Relaxed structures from a DFT study of Al(CH3CH(CH2)CH3)3Cl adsorbed on Al-terminated Al3Ta(110)

They can include metastable forms and reference structures, such as a clean host or a free molecule. Learned potentials proposed many of the starting structures, and made any amorphous part.

A slab (Al89C12ClH27Ta24), relaxed in rev-vdW-DF2 with the first 64 atoms held:
153
Lattice="13.8361 0 0 -3.2695 13.4442 0 0 0 27.5" pbc="T T F"
Al 2.39 0.84 6
Al 9.308 0.84 6
Al 0.252 2.521 6
Al 7.17 2.521 6
Al 5.032 4.201 6
Al 11.95 4.201 6
Al 2.893 5.882 6
Al 9.811 5.882 6
Al 0.755 7.562 6
Al 7.673 7.562 6
Al -1.383 9.243 6
Al 5.535 9.243 6
Al 3.397 10.923 6
Al 10.315 10.923 6
Al 1.259 12.604 6
Al 8.177 12.604 6
Al 0 0 7.36
Ta 6.918 0 7.36
Al 4.78 1.681 7.36
Ta 11.698 1.681 7.36
Ta 2.642 3.361 7.36
Al 9.56 3.361 7.36
Al 0.503 5.042 7.36
Ta 7.421 5.042 7.36
Ta -1.635 6.722 7.36
Al 5.283 6.722 7.36
Ta 3.145 8.403 7.36
Al 10.063 8.403 7.36
Al 1.007 10.083 7.36
Ta 7.925 10.083 7.36
Ta -1.131 11.764 7.36
Al 5.787 11.764 7.36
Al 2.39 0.84 8.72
Al 9.308 0.84 8.72
Al 0.252 2.521 8.72
Al 7.17 2.521 8.72
Al 5.032 4.201 8.72
Al 11.95 4.201 8.72
Al 2.893 5.882 8.72
Al 9.811 5.882 8.72
Al 0.755 7.562 8.72
Al 7.673 7.562 8.72
Al -1.383 9.243 8.72
Al 5.535 9.243 8.72
Al 3.397 10.923 8.72
Al 10.315 10.923 8.72
Al 1.259 12.604 8.72
Al 8.177 12.604 8.72
Ta 0 0 10.079
Al 6.918 0 10.079
Ta 4.78 1.681 10.079
Al 11.698 1.681 10.079
Al 2.642 3.361 10.079
Ta 9.56 3.361 10.079
Ta 0.503 5.042 10.079
Al 7.421 5.042 10.079
Al -1.635 6.722 10.079
Ta 5.283 6.722 10.079
Al 3.145 8.403 10.079
Ta 10.063 8.403 10.079
Ta 1.007 10.083 10.079
Al 7.925 10.083 10.079
Al -1.131 11.764 10.079
Ta 5.787 11.764 10.079
Al 2.391 0.842 11.414
Al 9.308 0.841 11.414
Al 0.255 2.528 11.414
Al 7.169 2.52 11.413
Al 5.03 4.2 11.396
Al 11.955 4.204 11.414
Al 2.895 5.883 11.439
Al 9.812 5.883 11.413
Al 0.758 7.562 11.414
Al 7.67 7.562 11.416
Al -1.383 9.242 11.401
Al 5.532 9.238 11.411
Al 3.393 10.921 11.413
Al 10.314 10.923 11.412
Al 1.258 12.602 11.416
Al 8.177 12.604 11.413
Ta 11.702 1.686 12.797
Ta 2.658 3.367 12.782
Ta 7.422 5.039 12.791
Ta -1.631 6.734 12.784
Ta 3.135 8.396 12.773
Ta 7.919 10.081 12.796
Ta -1.137 11.767 12.789
Ta 3.649 13.44 12.795
Al 0.004 0.009 13.006
Al 4.779 1.667 12.995
Al 9.565 3.366 13.005
Al 0.536 5.073 13.038
Al 5.262 6.705 13.011
Al 10.054 8.401 13.002
Al 0.996 10.075 13.007
Al 5.781 11.757 13.013
Al 7.177 2.514 14.05
Al 5.039 4.173 14.017
Al 11.959 4.215 14.048
Al -1.409 9.25 14.032
Al 5.515 9.23 14.047
Al 3.39 10.904 14.048
Al 10.306 10.932 14.048
Al 9.312 0.841 14.052
Al 2.393 0.854 14.053
Al 0.267 2.534 14.051
Al 9.819 5.886 14.052
Al 0.752 7.586 14.092
Al 7.667 7.558 14.054
Al 1.255 12.6 14.058
Al 8.176 12.608 14.051
Al 2.909 5.898 14.19
H -1.034 9.027 16.138
H 0.373 6.858 16.167
H 1.376 8.395 16.154
Cl 3.221 5.751 16.526
H 0.508 4.489 16.743
C 0.648 7.781 16.732
H 4.712 8.131 16.706
H 2.863 9.913 16.939
H 11.861 6.905 16.97
C -0.597 8.586 17.089
H -0.462 3.121 17.344
H 5.939 9.284 17.31
H 0.456 10.455 17.492
H 4.119 11.065 17.462
C -0.121 4.143 17.583
H -1.011 4.79 17.631
C 5.187 8.537 17.616
C -1.713 7.72 17.665
H 11.217 8.319 17.845
C 3.41 10.298 17.818
H 2.581 3.565 18.024
C -0.288 9.798 17.966
Al 1.892 6.956 18.134
H 5.717 7.703 18.104
H -1.199 10.389 18.148
C 4.14 9.164 18.541
H 2.68 10.795 18.476
H 1.571 2.203 18.561
H -1.408 7.267 18.62
C 1.881 3.232 18.805
C 0.668 4.163 18.898
H 0.114 9.483 18.943
C 3.174 8.117 19.131
C 1.067 5.59 19.334
H 4.694 9.628 19.381
H 0.001 3.739 19.675
H 0.161 6.101 19.719
H 3.77 7.392 19.72
H 2.429 3.202 19.759
H 2.54 8.62 19.891
H 1.728 5.51 20.218

A slab (Al89C12ClH27Ta24), relaxed in rev-vdW-DF2 with the first 64 atoms held:
153
Lattice="13.8361 0 0 -3.2695 13.4442 0 0 0 27.5" pbc="T T F"
Al 2.39 0.84 6
Al 9.308 0.84 6
Al 0.252 2.521 6
Al 7.17 2.521 6
Al 5.032 4.201 6
Al 11.95 4.201 6
Al 2.893 5.882 6
Al 9.811 5.882 6
Al 0.755 7.562 6
Al 7.673 7.562 6
Al -1.383 9.243 6
Al 5.535 9.243 6
Al 3.397 10.923 6
Al 10.315 10.923 6
Al 1.259 12.604 6
Al 8.177 12.604 6
Al 0 0 7.36
Ta 6.918 0 7.36
Al 4.78 1.681 7.36
Ta 11.698 1.681 7.36
Ta 2.642 3.361 7.36
Al 9.56 3.361 7.36
Al 0.503 5.042 7.36
Ta 7.421 5.042 7.36
Ta -1.635 6.722 7.36
Al 5.283 6.722 7.36
Ta 3.145 8.403 7.36
Al 10.063 8.403 7.36
Al 1.007 10.083 7.36
Ta 7.925 10.083 7.36
Ta -1.131 11.764 7.36
Al 5.787 11.764 7.36
Al 2.39 0.84 8.72
Al 9.308 0.84 8.72
Al 0.252 2.521 8.72
Al 7.17 2.521 8.72
Al 5.032 4.201 8.72
Al 11.95 4.201 8.72
Al 2.893 5.882 8.72
Al 9.811 5.882 8.72
Al 0.755 7.562 8.72
Al 7.673 7.562 8.72
Al -1.383 9.243 8.72
Al 5.535 9.243 8.72
Al 3.397 10.923 8.72
Al 10.315 10.923 8.72
Al 1.259 12.604 8.72
Al 8.177 12.604 8.72
Ta 0 0 10.079
Al 6.918 0 10.079
Ta 4.78 1.681 10.079
Al 11.698 1.681 10.079
Al 2.642 3.361 10.079
Ta 9.56 3.361 10.079
Ta 0.503 5.042 10.079
Al 7.421 5.042 10.079
Al -1.635 6.722 10.079
Ta 5.283 6.722 10.079
Al 3.145 8.403 10.079
Ta 10.063 8.403 10.079
Ta 1.007 10.083 10.079
Al 7.925 10.083 10.079
Al -1.131 11.764 10.079
Ta 5.787 11.764 10.079
Al 2.39 0.841 11.414
Al 9.307 0.838 11.415
Al 0.252 2.521 11.414
Al 7.171 2.522 11.414
Al 5.035 4.208 11.415
Al 11.949 4.201 11.412
Al 2.899 5.885 11.414
Al 9.81 5.881 11.394
Al 0.756 7.564 11.413
Al 7.675 7.563 11.439
Al -1.386 9.242 11.417
Al 5.538 9.242 11.413
Al 3.396 10.923 11.402
Al 10.313 10.918 11.414
Al 1.258 12.604 11.413
Al 8.173 12.601 11.409
Ta 6.913 0.003 12.79
Ta 11.698 1.676 12.794
Ta 2.646 3.366 12.797
Ta 7.439 5.049 12.782
Ta -1.633 6.719 12.791
Ta 3.149 8.414 12.785
Ta 7.916 10.077 12.773
Ta -1.136 11.762 12.797
Al 4.784 1.69 13.007
Al 9.56 3.348 12.993
Al 0.51 5.046 13.006
Al 5.318 6.755 13.04
Al 10.043 8.384 13.005
Al 0.998 10.081 13.003
Al 5.777 11.757 13.007
Al 10.561 13.436 13.014
Al 11.958 4.193 14.049
Al 2.903 5.895 14.049
Al 9.821 5.852 14.015
Al 3.371 10.929 14.035
Al 10.294 10.906 14.05
Al 1.25 12.612 14.049
Al 8.17 12.585 14.043
Al 2.389 0.844 14.053
Al 9.305 0.838 14.055
Al 0.255 2.521 14.052
Al 7.173 2.535 14.052
Al 5.048 4.215 14.052
Al 0.763 7.567 14.051
Al -1.389 9.238 14.057
Al 5.534 9.271 14.09
Al 7.694 7.581 14.193
H 5.238 8.571 16.148
H 6.146 10.165 16.142
H 3.711 10.675 16.205
Cl 8.057 7.438 16.512
C 5.47 9.501 16.724
H 5.191 6.399 16.79
H 9.08 10.24 16.786
H 8.833 12.745 16.793
H 2.922 8.447 16.945
H 7.265 11.924 17.038
C 4.183 10.214 17.126
H 4.757 4.755 17.313
H 10.978 11.692 17.475
C 8.26 12.095 17.48
H 5.125 12.123 17.631
C 4.887 5.794 17.66
C 3.135 9.247 17.673
C 9 10.784 17.753
H 2.193 9.772 17.892
H 3.9 6.157 17.996
Al 6.77 8.726 18.095
C 4.434 11.389 18.072
C 10.431 11.082 18.216
H 3.492 11.909 18.307
H 6.882 5.527 18.384
H 10.996 10.15 18.372
H 8.113 12.663 18.414
H 3.487 8.773 18.602
C 5.913 5.87 18.795
C 8.232 9.902 18.758
H 4.874 11.041 19.021
H 8.941 9.183 19.216
H 10.423 11.634 19.17
C 6.098 7.308 19.322
H 5.422 3.871 19.55
H 7.887 10.531 19.602
H 5.137 7.641 19.766
C 5.517 4.906 19.918
H 6.803 7.278 20.175
H 4.548 5.199 20.354
H 6.263 4.913 20.727

A slab (Al89C12ClH27Ta24), relaxed in rev-vdW-DF2 with the first 64 atoms held:
153
Lattice="13.8361 0 0 -3.2695 13.4442 0 0 0 27.5" pbc="T T F"
Al 2.39 0.84 6
Al 9.308 0.84 6
Al 0.252 2.521 6
Al 7.17 2.521 6
Al 5.032 4.201 6
Al 11.95 4.201 6
Al 2.893 5.882 6
Al 9.811 5.882 6
Al 0.755 7.562 6
Al 7.673 7.562 6
Al -1.383 9.243 6
Al 5.535 9.243 6
Al 3.397 10.923 6
Al 10.315 10.923 6
Al 1.259 12.604 6
Al 8.177 12.604 6
Al 0 0 7.36
Ta 6.918 0 7.36
Al 4.78 1.681 7.36
Ta 11.698 1.681 7.36
Ta 2.642 3.361 7.36
Al 9.56 3.361 7.36
Al 0.503 5.042 7.36
Ta 7.421 5.042 7.36
Ta -1.635 6.722 7.36
Al 5.283 6.722 7.36
Ta 3.145 8.403 7.36
Al 10.063 8.403 7.36
Al 1.007 10.083 7.36
Ta 7.925 10.083 7.36
Ta -1.131 11.764 7.36
Al 5.787 11.764 7.36
Al 2.39 0.84 8.72
Al 9.308 0.84 8.72
Al 0.252 2.521 8.72
Al 7.17 2.521 8.72
Al 5.032 4.201 8.72
Al 11.95 4.201 8.72
Al 2.893 5.882 8.72
Al 9.811 5.882 8.72
Al 0.755 7.562 8.72
Al 7.673 7.562 8.72
Al -1.383 9.243 8.72
Al 5.535 9.243 8.72
Al 3.397 10.923 8.72
Al 10.315 10.923 8.72
Al 1.259 12.604 8.72
Al 8.177 12.604 8.72
Ta 0 0 10.079
Al 6.918 0 10.079
Ta 4.78 1.681 10.079
Al 11.698 1.681 10.079
Al 2.642 3.361 10.079
Ta 9.56 3.361 10.079
Ta 0.503 5.042 10.079
Al 7.421 5.042 10.079
Al -1.635 6.722 10.079
Ta 5.283 6.722 10.079
Al 3.145 8.403 10.079
Ta 10.063 8.403 10.079
Ta 1.007 10.083 10.079
Al 7.925 10.083 10.079
Al -1.131 11.764 10.079
Ta 5.787 11.764 10.079
Al 2.391 0.842 11.414
Al 9.308 0.841 11.414
Al 0.255 2.528 11.414
Al 7.169 2.521 11.412
Al 5.03 4.201 11.396
Al 11.956 4.204 11.414
Al 2.895 5.883 11.443
Al 9.811 5.883 11.413
Al 0.758 7.562 11.412
Al 7.67 7.562 11.416
Al -1.384 9.242 11.4
Al 5.532 9.238 11.411
Al 3.393 10.921 11.412
Al 10.314 10.923 11.412
Al 1.258 12.602 11.416
Al 8.176 12.604 11.413
Ta 11.702 1.686 12.797
Ta 2.658 3.368 12.784
Ta 7.422 5.039 12.791
Ta -1.631 6.734 12.785
Ta 3.135 8.397 12.772
Ta 7.919 10.081 12.796
Ta -1.137 11.766 12.789
Ta 3.649 13.441 12.795
Al 0.004 0.009 13.006
Al 4.78 1.668 12.995
Al 9.565 3.366 13.005
Al 0.538 5.074 13.04
Al 5.261 6.705 13.01
Al 10.054 8.4 13.001
Al 0.997 10.076 13.006
Al 5.781 11.758 13.013
Al 7.178 2.515 14.05
Al 5.038 4.174 14.018
Al 11.958 4.215 14.048
Al 5.514 9.229 14.045
Al -1.41 9.25 14.031
Al 3.39 10.904 14.046
Al 10.306 10.932 14.048
Al 9.312 0.842 14.052
Al 2.393 0.853 14.052
Al 0.267 2.533 14.051
Al 9.819 5.887 14.053
Al 0.752 7.588 14.085
Al 7.667 7.558 14.054
Al 1.255 12.6 14.057
Al 8.175 12.608 14.051
Al 2.911 5.901 14.204
H 1.366 8.418 16.11
H -1.112 8.976 16.15
H 0.337 6.904 16.201
Cl 3.23 5.779 16.535
H 0.521 4.578 16.7
C 0.648 7.837 16.731
H 4.759 8.137 16.72
H 2.922 9.941 16.886
C -0.57 8.675 17.1
H 0.481 10.587 17.15
H -0.435 3.193 17.293
H 5.991 9.293 17.31
H 11.934 6.97 17.358
H 4.19 11.093 17.383
C 0.379 3.892 17.552
C 5.226 8.562 17.625
H 1.309 3.307 17.653
C -0.198 9.991 17.779
C 3.467 10.348 17.757
C -1.603 7.883 17.898
H -1.097 10.595 17.975
Al 1.909 7.038 18.124
H 5.74 7.737 18.142
H 11.331 8.486 18.079
H 2.737 10.874 18.39
C 4.174 9.225 18.519
H -0.841 5.256 18.66
H 0.307 9.807 18.741
C 0.061 4.644 18.848
H -1.193 7.58 18.875
C 3.185 8.205 19.118
C 1.205 5.58 19.28
H 4.721 9.704 19.355
H 2.086 4.954 19.536
H 12.693 3.003 19.669
H 3.76 7.493 19.744
H 2.539 8.739 19.848
C -0.293 3.644 19.955
H 0.568 2.989 20.168
H 0.924 6.056 20.242
H -0.556 4.162 20.889

A slab (Al89C12ClH27Ta24), relaxed in rev-vdW-DF2 with the first 64 atoms held:
153
Lattice="13.8361 0 0 -3.2695 13.4442 0 0 0 27.5" pbc="T T F"
Al 2.39 0.84 6
Al 9.308 0.84 6
Al 0.252 2.521 6
Al 7.17 2.521 6
Al 5.032 4.201 6
Al 11.95 4.201 6
Al 2.893 5.882 6
Al 9.811 5.882 6
Al 0.755 7.562 6
Al 7.673 7.562 6
Al -1.383 9.243 6
Al 5.535 9.243 6
Al 3.397 10.923 6
Al 10.315 10.923 6
Al 1.259 12.604 6
Al 8.177 12.604 6
Al 0 0 7.36
Ta 6.918 0 7.36
Al 4.78 1.681 7.36
Ta 11.698 1.681 7.36
Ta 2.642 3.361 7.36
Al 9.56 3.361 7.36
Al 0.503 5.042 7.36
Ta 7.421 5.042 7.36
Ta -1.635 6.722 7.36
Al 5.283 6.722 7.36
Ta 3.145 8.403 7.36
Al 10.063 8.403 7.36
Al 1.007 10.083 7.36
Ta 7.925 10.083 7.36
Ta -1.131 11.764 7.36
Al 5.787 11.764 7.36
Al 2.39 0.84 8.72
Al 9.308 0.84 8.72
Al 0.252 2.521 8.72
Al 7.17 2.521 8.72
Al 5.032 4.201 8.72
Al 11.95 4.201 8.72
Al 2.893 5.882 8.72
Al 9.811 5.882 8.72
Al 0.755 7.562 8.72
Al 7.673 7.562 8.72
Al -1.383 9.243 8.72
Al 5.535 9.243 8.72
Al 3.397 10.923 8.72
Al 10.315 10.923 8.72
Al 1.259 12.604 8.72
Al 8.177 12.604 8.72
Ta 0 0 10.079
Al 6.918 0 10.079
Ta 4.78 1.681 10.079
Al 11.698 1.681 10.079
Al 2.642 3.361 10.079
Ta 9.56 3.361 10.079
Ta 0.503 5.042 10.079
Al 7.421 5.042 10.079
Al -1.635 6.722 10.079
Ta 5.283 6.722 10.079
Al 3.145 8.403 10.079
Ta 10.063 8.403 10.079
Ta 1.007 10.083 10.079
Al 7.925 10.083 10.079
Al -1.131 11.764 10.079
Ta 5.787 11.764 10.079
Al 2.387 0.84 11.415
Al 9.311 0.84 11.413
Al 0.249 2.516 11.409
Al 7.169 2.52 11.399
Al 5.031 4.201 11.412
Al 11.946 4.199 11.416
Al 2.893 5.882 11.413
Al 9.811 5.88 11.416
Al 0.755 7.563 11.415
Al 7.675 7.564 11.414
Al -1.384 9.242 11.413
Al 5.538 9.25 11.415
Al 3.403 10.927 11.414
Al 10.313 10.922 11.396
Al 1.259 12.606 11.413
Al 8.178 12.605 11.44
Ta 6.922 0.013 12.784
Ta 11.689 1.673 12.773
Ta 2.636 3.358 12.794
Ta 7.415 5.045 12.788
Ta -1.634 6.719 12.796
Ta 3.149 8.408 12.797
Ta 7.941 10.09 12.786
Ta -1.13 11.761 12.791
Al 4.771 1.679 13
Al 9.549 3.353 13.004
Al 0.497 5.034 13.014
Al 5.286 6.731 13.006
Al 10.063 8.389 12.995
Al 1.013 10.088 13.006
Al 5.821 11.796 13.041
Al 10.547 13.427 13.01
Al 0.232 2.507 14.044
Al 7.141 2.529 14.027
Al 5.021 4.21 14.047
Al -1.375 9.237 14.05
Al 3.406 10.937 14.049
Al 10.323 10.896 14.018
Al 2.386 0.837 14.051
Al 9.305 0.865 14.091
Al 11.941 4.18 14.053
Al 2.892 5.885 14.051
Al 9.807 5.877 14.057
Al 0.759 7.563 14.053
Al 7.676 7.574 14.053
Al 5.55 9.255 14.052
Al 1.268 12.609 14.052
Al 8.197 12.623 14.196
H 9.965 1.656 16.07
H 7.49 2.289 16.119
H 8.885 0.169 16.187
Cl 8.534 12.509 16.541
C 9.223 1.103 16.692
H 0.406 2.866 16.705
H 5.613 11.484 16.774
H -0.173 1.185 16.945
H 11.761 2.807 16.91
C 8.044 1.99 17.064
H 9.222 3.829 17.062
H 5.062 9.887 17.332
H 6.664 0.337 17.394
C -0.095 2.179 17.414
C 8.484 3.31 17.696
H -0.833 4.815 17.664
C 5.272 10.92 17.658
C 12.375 2.721 17.835
H 7.625 3.984 17.836
C 7.001 1.254 17.902
H 4.317 11.362 17.994
Al 10.495 0.343 18.098
H 6.122 1.891 18.083
H 0.572 2.087 18.289
C 12.524 4.14 18.395
H 7.261 10.565 18.362
H 8.946 3.138 18.68
H 11.545 4.568 18.659
C 11.684 1.76 18.827
C 6.311 10.944 18.785
H 7.419 0.963 18.879
H -0.693 4.132 19.306
C 6.555 12.368 19.32
H 12.444 1.323 19.501
H 11.023 2.346 19.497
H 5.76 8.957 19.532
H 5.615 12.73 19.785
C 5.887 9.987 19.904
H 7.277 12.309 20.158
H 4.928 10.308 20.344
H 6.634 9.968 20.712
